Relaxed structures from a DFT study of these cases:
- tetrakis(dimethylamido)hafnium adsorbed on a full inhibitor layer of butyl(dimethylamino)dimethylsilane (bound by SiMe2(nBu)(NMe2) → SiC8H20N* + ½ H2; 1.3 per nm²) on bare Cu(111)
- the reaction Hf(NMe2)4 → Hf(NMe2)3* + NMe2* (Hf(NMe2)4 = tetrakis(dimethylamido)hafnium) at a full inhibitor layer of butyl(dimethylamino)dimethylsilane (bound by SiMe2(nBu)(NMe2) → SiC8H20N* + ½ H2; 1.3 per nm²) on bare Cu(111)
- the reaction Hf(NMe2)4 → C8H23HfN4* + H* (by C-H scission; Hf(NMe2)4 = tetrakis(dimethylamido)hafnium) at a full inhibitor layer of butyl(dimethylamino)dimethylsilane (bound by SiMe2(nBu)(NMe2) → SiC8H20N* + ½ H2; 1.3 per nm²) on bare Cu(111)
- the reaction [C8H20NSi]* + Hf(NMe2)4 → NMe2* + [C8H20NSi]Hf(NMe2)3* (Hf(NMe2)4 = tetrakis(dimethylamido)hafnium) at a full inhibitor layer of butyl(dimethylamino)dimethylsilane (bound by SiMe2(nBu)(NMe2) → SiC8H20N* + ½ H2; 1.3 per nm²) on bare Cu(111)
- tetrakis(dimethylamido)hafnium adsorbed on a full inhibitor layer of butyl(dimethylamino)dimethylsilane (bound by SiMe2(nBu)(NMe2) → SiC8H20N* + ½ H2; 1.3 per nm²), less one molecule per cell, on bare Cu(111)
- the reaction Hf(NMe2)4 → C8H23HfN4* + H* (by C-H scission; Hf(NMe2)4 = tetrakis(dimethylamido)hafnium) at a full inhibitor layer of butyl(dimethylamino)dimethylsilane (bound by SiMe2(nBu)(NMe2) → SiC8H20N* + ½ H2; 1.3 per nm²), less one molecule per cell, on bare Cu(111)

They can include metastable forms and reference structures, such as a clean host or a free molecule. Learned potentials proposed many of the starting structures, and made any amorphous part.

A slab (C16Cu108H40N2Si2), relaxed in r2SCAN+rVV10 with the first 54 atoms held:
168
Lattice="13.0813 0 0 -6.5407 11.3288 0 0 0 25" pbc="T T F"
Cu 2.907 0 6
Cu 7.267 0 6
Cu 11.628 0 6
Cu 0.727 1.259 6
Cu 5.087 1.259 6
Cu 9.448 1.259 6
Cu -1.454 2.518 6
Cu 2.907 2.518 6
Cu 7.267 2.518 6
Cu 0.727 3.776 6
Cu 5.087 3.776 6
Cu 9.448 3.776 6
Cu -1.454 5.035 6
Cu 2.907 5.035 6
Cu 7.267 5.035 6
Cu -3.634 6.294 6
Cu 0.727 6.294 6
Cu 5.087 6.294 6
Cu -1.454 7.553 6
Cu 2.907 7.553 6
Cu 7.267 7.553 6
Cu -3.634 8.811 6
Cu 0.727 8.811 6
Cu 5.087 8.811 6
Cu -5.814 10.07 6
Cu -1.453 10.07 6
Cu 2.907 10.07 6
Cu 1.454 0 8.056
Cu 5.814 0 8.056
Cu 10.174 0 8.056
Cu -0.727 1.259 8.056
Cu 3.634 1.259 8.056
Cu 7.994 1.259 8.056
Cu 1.454 2.518 8.056
Cu 5.814 2.518 8.056
Cu 10.174 2.518 8.056
Cu -0.727 3.776 8.056
Cu 3.634 3.776 8.056
Cu 7.994 3.776 8.056
Cu -2.907 5.035 8.056
Cu 1.454 5.035 8.056
Cu 5.814 5.035 8.056
Cu -0.727 6.294 8.056
Cu 3.634 6.294 8.056
Cu 7.994 6.294 8.056
Cu -2.907 7.553 8.056
Cu 1.454 7.553 8.056
Cu 5.814 7.553 8.056
Cu -5.087 8.811 8.056
Cu -0.727 8.811 8.056
Cu 3.634 8.811 8.056
Cu -2.907 10.07 8.056
Cu 1.454 10.07 8.056
Cu 5.814 10.07 8.056
Cu 2.178 1.246 10.098
Cu 10.892 1.247 10.082
Cu -0.008 2.509 10.08
Cu 4.366 2.483 10.116
Cu 8.715 2.506 10.076
Cu -2.171 3.795 10.126
Cu 2.177 3.771 10.082
Cu 6.532 3.758 10.079
Cu -0.017 5.029 10.099
Cu 4.353 5.023 10.087
Cu 8.722 5.039 10.131
Cu -2.212 6.279 10.136
Cu 2.158 6.282 10.117
Cu 6.524 6.278 10.087
Cu -0.008 7.534 10.081
Cu 4.358 7.542 10.091
Cu 8.716 7.511 10.117
Cu -2.174 8.795 10.114
Cu 2.185 8.799 10.075
Cu 6.535 8.803 10.082
Cu -4.364 10.07 10.092
Cu -0.009 10.08 10.133
Cu 4.359 10.06 10.087
Cu -2.194 11.319 10.08
Cu 2.144 11.316 10.135
Cu 6.53 11.322 10.088
Cu 6.524 1.224 10.16
Cu 0.708 1.239 12.121
Cu 9.462 1.258 12.105
Cu 2.879 2.529 12.115
Cu 7.266 2.521 12.103
Cu 11.629 2.504 12.105
Cu 0.732 3.733 12.102
Cu 9.438 3.747 12.104
Cu 5.067 3.754 12.116
Cu 2.906 5.017 12.135
Cu 7.218 5.011 12.104
Cu 5.066 6.272 12.137
Cu 2.91 7.534 12.128
Cu 7.209 7.543 12.104
Cu -1.448 7.556 12.132
Cu -3.683 8.783 12.071
Cu 0.76 8.806 12.065
Cu 5.077 8.798 12.14
Cu 2.936 10.043 12.111
Cu -1.484 10.053 12.131
Cu 7.244 10.056 12.12
Cu -3.668 11.327 12.15
Cu 5.082 11.317 12.128
Cu 5.047 1.208 12.218
Cu -1.443 5.052 12.228
Cu 0.744 6.263 12.161
Cu 9.378 6.269 12.341
Cu 0.77 11.322 12.356
C 4.485 0.048 13.884
C -0.864 6.257 13.883
H -0.97 7.357 14.038
H -1.962 10.277 14.048
H 3.477 0.273 14.275
H 0.147 6.047 14.275
H 10.419 3.298 14.492
H 6.617 2.929 14.576
H -0.151 3.438 14.637
N 9.384 6.296 14.603
H 8.289 8.103 14.589
H 1.718 9.398 14.62
N 0.747 11.276 14.643
H 9.381 0.17 14.684
H 4.897 2.916 14.726
H 7.31 5.935 14.74
H -3.043 8.313 14.714
H -0.041 9.308 14.739
H 11.804 1.236 14.753
H 1.216 1.361 14.847
H 8.483 1.684 14.829
H 8.313 4.482 14.772
C -3.883 7.693 15.041
C 8.495 0.636 15.128
Si 5.718 0.689 15.124
C 8.248 5.514 15.118
Si -2.102 5.635 15.123
C 0.837 9.867 15.071
C 5.811 2.564 15.227
C -2.167 3.777 15.349
C -0.766 3.173 15.512
C -0.772 1.654 15.636
C 0.631 1.073 15.728
H -5.927 11.31 15.767
H -3.973 7.764 16.133
H 8.587 0.574 16.222
H 10.305 3.545 16.233
H 8.215 5.528 16.218
H 0.917 9.782 16.164
H -0.259 3.609 16.382
H 11.712 1.356 16.506
H 5.794 4.31 16.48
H 1.157 1.44 16.614
C 5.904 3.226 16.608
H 8.052 3.209 16.743
H -1.586 10.269 16.729
C 5.201 0.003 16.799
C -1.695 6.364 16.808
H -1.524 7.442 16.768
H 4.295 0.52 17.131
H 5.055 2.914 17.228
H -0.781 5.905 17.191
C 7.194 2.962 17.376
H -2.486 6.175 17.54
H 5.953 0.122 17.582
H 7.284 1.895 17.598
H 7.203 4.831 18.477
C 7.261 3.757 18.673
H 8.188 3.567 19.217
H 6.428 3.502 19.332

A slab (C16Cu108H40N2Si2), relaxed in r2SCAN+rVV10 with the first 54 atoms held:
168
Lattice="13.0813 0 0 -6.5407 11.3288 0 0 0 25" pbc="T T F"
Cu 2.907 0 6
Cu 7.267 0 6
Cu 11.628 0 6
Cu 0.727 1.259 6
Cu 5.087 1.259 6
Cu 9.448 1.259 6
Cu -1.454 2.518 6
Cu 2.907 2.518 6
Cu 7.267 2.518 6
Cu 0.727 3.776 6
Cu 5.087 3.776 6
Cu 9.448 3.776 6
Cu -1.454 5.035 6
Cu 2.907 5.035 6
Cu 7.267 5.035 6
Cu -3.634 6.294 6
Cu 0.727 6.294 6
Cu 5.087 6.294 6
Cu -1.454 7.553 6
Cu 2.907 7.553 6
Cu 7.267 7.553 6
Cu -3.634 8.811 6
Cu 0.727 8.811 6
Cu 5.087 8.811 6
Cu -5.814 10.07 6
Cu -1.453 10.07 6
Cu 2.907 10.07 6
Cu 1.454 0 8.056
Cu 5.814 0 8.056
Cu 10.174 0 8.056
Cu -0.727 1.259 8.056
Cu 3.634 1.259 8.056
Cu 7.994 1.259 8.056
Cu 1.454 2.518 8.056
Cu 5.814 2.518 8.056
Cu 10.174 2.518 8.056
Cu -0.727 3.776 8.056
Cu 3.634 3.776 8.056
Cu 7.994 3.776 8.056
Cu -2.907 5.035 8.056
Cu 1.454 5.035 8.056
Cu 5.814 5.035 8.056
Cu -0.727 6.294 8.056
Cu 3.634 6.294 8.056
Cu 7.994 6.294 8.056
Cu -2.907 7.553 8.056
Cu 1.454 7.553 8.056
Cu 5.814 7.553 8.056
Cu -5.087 8.811 8.056
Cu -0.727 8.811 8.056
Cu 3.634 8.811 8.056
Cu -2.907 10.07 8.056
Cu 1.454 10.07 8.056
Cu 5.814 10.07 8.056
Cu 10.903 1.24 10.085
Cu 2.181 1.254 10.1
Cu 6.506 1.252 10.127
Cu 0.006 2.525 10.12
Cu 4.347 2.495 10.119
Cu 8.715 2.498 10.09
Cu 2.178 3.76 10.106
Cu 6.532 3.764 10.085
Cu 10.894 3.762 10.091
Cu 0.002 5.006 10.114
Cu 4.337 5.017 10.115
Cu 8.715 5.021 10.094
Cu -2.191 6.284 10.081
Cu 2.178 6.277 10.1
Cu 6.536 6.28 10.092
Cu -0.01 7.539 10.08
Cu 4.356 7.54 10.095
Cu 8.714 7.537 10.088
Cu -2.177 8.83 10.139
Cu 2.174 8.804 10.083
Cu 6.534 8.794 10.096
Cu -4.365 10.059 10.088
Cu -0.031 10.06 10.133
Cu 4.358 10.054 10.095
Cu 2.173 11.317 10.086
Cu 6.532 11.314 10.086
Cu -2.163 11.311 10.163
Cu 0.686 1.21 12.113
Cu 9.461 1.249 12.115
Cu 7.283 2.521 12.108
Cu 11.615 2.496 12.113
Cu 5.117 3.782 12.109
Cu 9.437 3.762 12.13
Cu -1.477 5.017 12.109
Cu 7.267 5.028 12.139
Cu 0.698 6.309 12.105
Cu 5.083 6.287 12.133
Cu 9.434 6.275 12.13
Cu -1.469 7.509 12.103
Cu 2.909 7.549 12.131
Cu 7.252 7.531 12.135
Cu -3.664 8.78 12.109
Cu 0.747 8.78 12.103
Cu 5.082 8.794 12.142
Cu 2.912 10.048 12.124
Cu 7.245 10.041 12.131
Cu -3.678 11.291 12.103
Cu 0.746 11.314 12.095
Cu 5.072 11.305 12.139
Cu 2.873 2.497 12.161
Cu 2.888 5.037 12.168
Cu 5.05 1.275 12.274
Cu 0.732 3.768 12.253
Cu -1.436 10.025 12.375
C 1.981 3.923 13.882
H 2.667 4.782 14.083
C 4.562 1.501 14.207
H 2.596 3.051 14.161
H 1.319 11.285 14.27
H 3.508 1.332 14.458
H 7.439 1.634 14.489
H 4.804 2.516 14.552
H -1.385 3.282 14.643
H -1.285 5.045 14.606
H -3.066 8.663 14.579
N -1.404 9.975 14.584
H 0.914 1.343 14.704
H -0.792 7.955 14.671
H 0.534 9.125 14.746
H -3.489 10.374 14.727
C 7.408 0.657 14.997
C -2.766 9.615 15.034
C -0.49 8.929 15.073
Si 5.569 0.303 15.182
C -0.981 4.153 15.17
Si 0.873 4.048 15.413
H 1.614 6.351 15.569
C 0.83 1.349 15.798
H 9.271 1.177 15.935
H -0.216 1.097 16.043
H -1.473 4.205 16.148
H -2.806 9.5 16.125
H 2.508 10.035 16.092
H 1.459 0.535 16.182
C 8.318 0.719 16.228
H -0.508 8.865 16.17
N 1.252 2.624 16.344
C 1.434 5.582 16.335
H 2.423 5.378 16.768
H -0.436 6.483 16.919
C 2.063 10.69 16.852
C 5.094 0.391 16.999
H 7.882 1.384 16.982
H 4.009 0.413 17.123
H 1.12 10.22 17.147
H 5.484 1.32 17.423
C 0.497 6.161 17.397
H 1.499 8.053 17.396
H -1.05 10.897 17.599
C 1.208 2.638 17.792
H 3.943 11.222 17.789
H 0.205 5.394 18.124
C 1.117 7.342 18.135
C 2.982 10.778 18.06
H 1.818 1.821 18.195
H 0.189 2.515 18.195
H 1.615 3.574 18.178
H -0.727 8.412 18.533
H 3.18 9.793 18.488
H 1.993 6.993 18.694
H 9.078 0.071 18.842
C 0.148 8.042 19.076
H 0.614 8.893 19.577
H -0.217 7.359 19.848

A slab (C24Cu108H64HfN6Si2), relaxed in r2SCAN+rVV10 with the first 54 atoms held:
205
Lattice="13.0813 0 0 -6.5407 11.3288 0 0 0 27.5" pbc="T T F"
Cu 2.907 0 6
Cu 7.267 0 6
Cu 11.628 0 6
Cu 0.727 1.259 6
Cu 5.087 1.259 6
Cu 9.448 1.259 6
Cu -1.454 2.518 6
Cu 2.907 2.518 6
Cu 7.267 2.518 6
Cu 0.727 3.776 6
Cu 5.087 3.776 6
Cu 9.448 3.776 6
Cu -1.454 5.035 6
Cu 2.907 5.035 6
Cu 7.267 5.035 6
Cu -3.634 6.294 6
Cu 0.727 6.294 6
Cu 5.087 6.294 6
Cu -1.454 7.553 6
Cu 2.907 7.553 6
Cu 7.267 7.553 6
Cu -3.634 8.811 6
Cu 0.727 8.811 6
Cu 5.087 8.811 6
Cu -5.814 10.07 6
Cu -1.453 10.07 6
Cu 2.907 10.07 6
Cu 1.454 0 8.055
Cu 5.814 0 8.055
Cu 10.174 0 8.055
Cu -0.727 1.259 8.055
Cu 3.634 1.259 8.055
Cu 7.994 1.259 8.055
Cu 1.454 2.518 8.055
Cu 5.814 2.518 8.055
Cu 10.174 2.518 8.055
Cu -0.727 3.776 8.055
Cu 3.634 3.776 8.055
Cu 7.994 3.776 8.055
Cu -2.907 5.035 8.055
Cu 1.454 5.035 8.055
Cu 5.814 5.035 8.055
Cu -0.727 6.294 8.055
Cu 3.634 6.294 8.055
Cu 7.994 6.294 8.055
Cu -2.907 7.553 8.055
Cu 1.454 7.553 8.055
Cu 5.814 7.553 8.055
Cu -5.087 8.811 8.055
Cu -0.727 8.811 8.055
Cu 3.634 8.811 8.055
Cu -2.907 10.07 8.055
Cu 1.454 10.07 8.055
Cu 5.814 10.07 8.055
Cu 2.18 1.236 10.102
Cu 10.895 1.236 10.078
Cu 0.002 2.527 10.1
Cu 4.365 2.505 10.099
Cu 8.707 2.494 10.084
Cu -2.181 3.775 10.123
Cu 2.17 3.761 10.082
Cu 6.533 3.756 10.094
Cu -0.017 5.004 10.135
Cu 8.7 5.02 10.078
Cu -2.179 6.248 10.117
Cu 2.176 6.27 10.079
Cu 6.507 6.283 10.121
Cu -0.006 7.532 10.059
Cu 4.382 7.531 10.114
Cu 8.711 7.528 10.057
Cu -2.187 8.803 10.057
Cu 2.185 8.804 10.062
Cu 6.567 8.824 10.113
Cu -4.375 10.062 10.133
Cu 0.001 10.083 10.105
Cu 4.359 10.058 10.069
Cu 2.142 11.32 10.128
Cu 6.546 11.286 10.123
Cu 4.335 0.02 10.15
Cu 6.517 1.227 10.166
Cu 4.353 5.042 10.169
Cu 9.445 1.243 12.113
Cu 0.674 1.258 12.059
Cu 2.908 2.499 12.072
Cu 7.281 2.517 12.133
Cu 11.606 2.474 12.095
Cu 5.102 3.781 12.124
Cu 9.417 3.753 12.093
Cu 2.877 5.018 12.131
Cu 7.255 5.03 12.139
Cu 0.719 6.31 12.084
Cu 9.415 6.255 12.095
Cu -1.443 7.527 12.067
Cu 7.282 7.529 12.116
Cu 2.899 7.558 12.068
Cu -3.605 8.712 12.054
Cu 0.734 8.769 12.056
Cu 5.123 8.833 12.106
Cu -1.469 10.03 12.054
Cu 2.932 10.037 12.085
Cu 5.07 11.305 12.131
Cu 0.731 3.756 12.237
Cu -3.664 11.284 12.216
Cu 5.09 1.281 12.295
Cu -1.453 5.01 12.301
Cu 0.729 11.282 12.329
Cu 5.066 6.325 12.411
Cu 7.264 9.989 12.49
N -4.592 10.758 13.927
C 1.511 4.134 14.061
H 2.275 4.923 14.14
H 0.71 1.128 14.224
C 4.943 1.568 14.269
H 0.361 8.844 14.308
H -3.447 9.006 14.31
H 2.006 3.219 14.408
H 9.753 4.105 14.369
H 2.453 9.918 14.426
H 4.06 0.975 14.519
H 4.702 2.602 14.542
H -2.906 6.443 14.479
H 2.698 6.745 14.489
H -1.146 9.748 14.483
N -1.411 4.958 14.588
N 4.812 6.588 14.65
Hf 6.303 8.054 14.636
N 0.617 10.919 14.572
C 1.48 0.54 14.744
H 11.047 2.935 14.67
H -1.266 7.066 14.654
H 3.538 8.271 14.702
H 7.78 5.436 14.847
C -0.117 9.679 14.842
C -3.798 9.914 14.815
H 5.343 11.264 14.782
H 9.121 0.283 14.881
H 8.465 2.267 14.911
C 10.679 3.931 14.934
H 5.747 4.723 14.892
H 2.294 1.224 15.014
H 3.995 4.676 14.99
C -1.945 6.274 14.976
C 3.542 7.221 15.003
C 1.988 10.711 15.025
H -2.923 10.455 15.199
Si 6.35 1.018 15.321
H 7.118 3.289 15.252
Si 0.218 4.6 15.311
C 4.877 5.265 15.255
C 7.62 2.379 15.6
H 1.047 0.171 15.682
H 0.8 7.029 15.661
H -4.388 9.614 15.688
C 5.181 10.87 15.789
C 7.918 5.816 15.866
N 7.622 7.229 15.946
H -0.125 9.435 15.915
N 5.593 9.49 15.89
H 10.427 3.946 16.003
H 4.121 10.963 16.03
H 0.095 2.251 16.1
H 8.956 5.619 16.147
H -2.1 6.356 16.062
H 3.362 7.166 16.083
H 2.027 10.406 16.082
C 0.687 6.14 16.281
H 4.92 5.326 16.355
H 12.257 0.178 16.511
H 7.285 5.236 16.55
C 0.025 3.223 16.599
H 2.721 3.933 16.616
H 10.015 1.631 16.757
H 1.637 5.969 16.789
H 2.695 2.216 16.929
H -1.625 11.049 16.919
C 5.709 0.466 17.008
C 8.127 2.605 17.035
H -0.984 3.259 17.021
H -0.06 6.359 17.048
H 8.539 3.615 17.113
C 8.102 7.75 17.21
C 5.166 8.967 17.183
H -3.882 7.702 17.262
H 5.402 7.904 17.289
H 4.081 9.086 17.317
C 2.493 3.191 17.387
H 7.803 8.787 17.354
H 5.277 1.325 17.526
C 9.212 1.645 17.502
H 8.826 0.623 17.551
H 6.489 0.051 17.654
H 7.29 2.577 17.743
C 1.02 3.286 17.77
H 5.658 9.5 18.009
H 7.714 7.163 18.057
H 4.47 3.372 18.281
H 0.864 4.221 18.32
H 0.791 2.483 18.482
C 3.419 3.405 18.577
H 10.212 3.044 18.822
C 9.787 2.037 18.856
H 3.237 4.379 19.04
H 10.579 1.353 19.169
H 3.264 2.642 19.344
H 9.015 2.033 19.629

A slab (C24Cu108H64HfN6Si2), relaxed in r2SCAN+rVV10 with the first 54 atoms held:
205
Lattice="13.0813 0 0 -6.5407 11.3288 0 0 0 27.5" pbc="T T F"
Cu 2.907 0 6
Cu 7.267 0 6
Cu 11.628 0 6
Cu 0.727 1.259 6
Cu 5.087 1.259 6
Cu 9.448 1.259 6
Cu -1.454 2.518 6
Cu 2.907 2.518 6
Cu 7.267 2.518 6
Cu 0.727 3.776 6
Cu 5.087 3.776 6
Cu 9.448 3.776 6
Cu -1.454 5.035 6
Cu 2.907 5.035 6
Cu 7.267 5.035 6
Cu -3.634 6.294 6
Cu 0.727 6.294 6
Cu 5.087 6.294 6
Cu -1.454 7.553 6
Cu 2.907 7.553 6
Cu 7.267 7.553 6
Cu -3.634 8.811 6
Cu 0.727 8.811 6
Cu 5.087 8.811 6
Cu -5.814 10.07 6
Cu -1.453 10.07 6
Cu 2.907 10.07 6
Cu 1.454 0 8.055
Cu 5.814 0 8.055
Cu 10.174 0 8.055
Cu -0.727 1.259 8.055
Cu 3.634 1.259 8.055
Cu 7.994 1.259 8.055
Cu 1.454 2.518 8.055
Cu 5.814 2.518 8.055
Cu 10.174 2.518 8.055
Cu -0.727 3.776 8.055
Cu 3.634 3.776 8.055
Cu 7.994 3.776 8.055
Cu -2.907 5.035 8.055
Cu 1.454 5.035 8.055
Cu 5.814 5.035 8.055
Cu -0.727 6.294 8.055
Cu 3.634 6.294 8.055
Cu 7.994 6.294 8.055
Cu -2.907 7.553 8.055
Cu 1.454 7.553 8.055
Cu 5.814 7.553 8.055
Cu -5.087 8.811 8.055
Cu -0.727 8.811 8.055
Cu 3.634 8.811 8.055
Cu -2.907 10.07 8.055
Cu 1.454 10.07 8.055
Cu 5.814 10.07 8.055
Cu 4.338 0.014 10.13
Cu 2.179 1.248 10.104
Cu 10.905 1.239 10.089
Cu 0.001 2.536 10.111
Cu 4.354 2.51 10.089
Cu 8.717 2.49 10.079
Cu -2.173 3.777 10.131
Cu 2.16 3.764 10.116
Cu 6.525 3.752 10.086
Cu 4.343 5.02 10.125
Cu 8.703 5.008 10.071
Cu -2.172 6.248 10.113
Cu 2.179 6.281 10.092
Cu 6.517 6.283 10.091
Cu 0.004 7.537 10.067
Cu 4.367 7.544 10.08
Cu 8.692 7.527 10.07
Cu -2.186 8.799 10.052
Cu 2.193 8.805 10.083
Cu 6.554 8.824 10.126
Cu -4.374 10.067 10.114
Cu 0.013 10.083 10.105
Cu 4.356 10.061 10.08
Cu 2.152 11.316 10.145
Cu 6.543 11.295 10.122
Cu 6.518 1.228 10.152
Cu -0.015 5.006 10.164
Cu -3.616 8.701 12.029
Cu -1.455 10.029 12.041
Cu 9.458 1.249 12.122
Cu 0.675 1.276 12.063
Cu 2.91 2.509 12.111
Cu 7.29 2.526 12.104
Cu 11.609 2.481 12.125
Cu 5.096 3.787 12.135
Cu 9.427 3.75 12.096
Cu 2.898 5.043 12.139
Cu 7.247 5.019 12.113
Cu 9.409 6.249 12.067
Cu 0.737 6.317 12.103
Cu -1.435 7.531 12.059
Cu 2.927 7.56 12.127
Cu 0.744 8.788 12.077
Cu 5.09 8.803 12.132
Cu 2.93 10.04 12.14
Cu 5.074 11.29 12.147
Cu 5.068 1.294 12.227
Cu 5.065 6.294 12.195
Cu 7.219 7.511 12.158
Cu -3.651 11.294 12.182
Cu 7.251 0 12.325
Cu 0.745 3.774 12.321
Cu -1.46 5.006 12.338
Cu 7.27 9.982 12.358
N -4.566 10.641 13.821
C 4.617 1.778 14.12
H -3.222 9.012 14.076
H 0.644 0.915 14.185
C 1.351 4.047 14.234
H 2.15 4.791 14.331
H -2.49 6.933 14.307
H 3.755 1.162 14.392
H 4.352 2.816 14.376
H 0.431 9.189 14.427
H 1.799 3.093 14.546
H 9.477 4.871 14.47
H 7.297 6.224 14.533
H -1.16 9.948 14.533
N -1.514 5.099 14.618
H -0.764 7.081 14.648
H 2.411 10.455 14.607
N 0.477 11.293 14.556
C 1.357 0.269 14.718
C -3.808 9.73 14.67
H 8.903 0.871 14.84
H 8.017 2.847 14.818
H 10.358 3.37 14.752
H 2.007 6.604 14.834
H 2.638 8.228 14.755
Hf 5.237 8.3 14.793
C -1.671 6.532 14.915
C -0.134 10.001 14.903
H 11.627 0.099 14.976
C 10.32 4.429 15.014
H 6.541 3.704 15.095
C 1.847 11.269 15.075
H 2.099 0.921 15.202
Si 6.047 1.353 15.209
H 8.711 6.895 15.348
C 2.68 7.3 15.346
H -4.481 9.163 15.318
H -3.098 10.285 15.301
Si -0.036 4.388 15.423
N 4.043 6.823 15.436
C 7.142 2.866 15.478
C 7.65 6.649 15.482
H -5.73 11.083 15.519
H -0.288 1.95 15.648
H 3.71 4.773 15.836
N 6.884 7.813 15.86
H -1.907 6.715 15.973
H -0.134 9.829 15.99
C 4.842 11.131 16.002
H 10.122 4.533 16.093
N 4.581 9.715 16.092
H 7.585 5.867 16.249
H 1.861 11.105 16.161
H 10.512 0.39 16.316
C -0.502 2.789 16.312
C 4.215 5.653 16.258
H 2.268 7.526 16.339
H 5.276 5.418 16.358
H -1.581 2.758 16.482
H 0.418 6.628 16.551
H 12.208 0.099 16.664
H 9.462 2.187 16.734
H 4.643 0.019 16.803
C 0.329 5.584 16.838
C 5.374 0.825 16.889
C 7.575 3.179 16.92
H 2.144 3.232 17.04
H 7.945 4.209 16.957
H 1.978 1.5 17.193
C 7.252 8.251 17.191
H 4.85 1.68 17.326
H 3.802 5.807 17.269
H -4.741 8.384 17.279
H 1.248 5.302 17.357
H 6.776 9.202 17.433
C 4.053 9.394 17.404
C 8.678 2.296 17.489
H 6.142 0.509 17.6
H 6.709 3.157 17.592
H -0.489 5.515 17.563
H 3.992 8.316 17.555
H 3.052 9.825 17.557
H 8.303 1.286 17.681
C 1.699 2.447 17.662
C 0.178 2.581 17.676
H 6.96 7.511 17.951
H -0.238 1.683 18.151
H 4.697 9.804 18.197
H -0.095 3.408 18.341
H 9.718 3.854 18.578
C 9.287 2.866 18.763
H 3.363 2.366 19.068
C 2.281 2.51 19.068
H 10.08 2.225 19.153
H 8.531 2.98 19.544
H 2.072 3.477 19.534
H 1.844 1.736 19.705
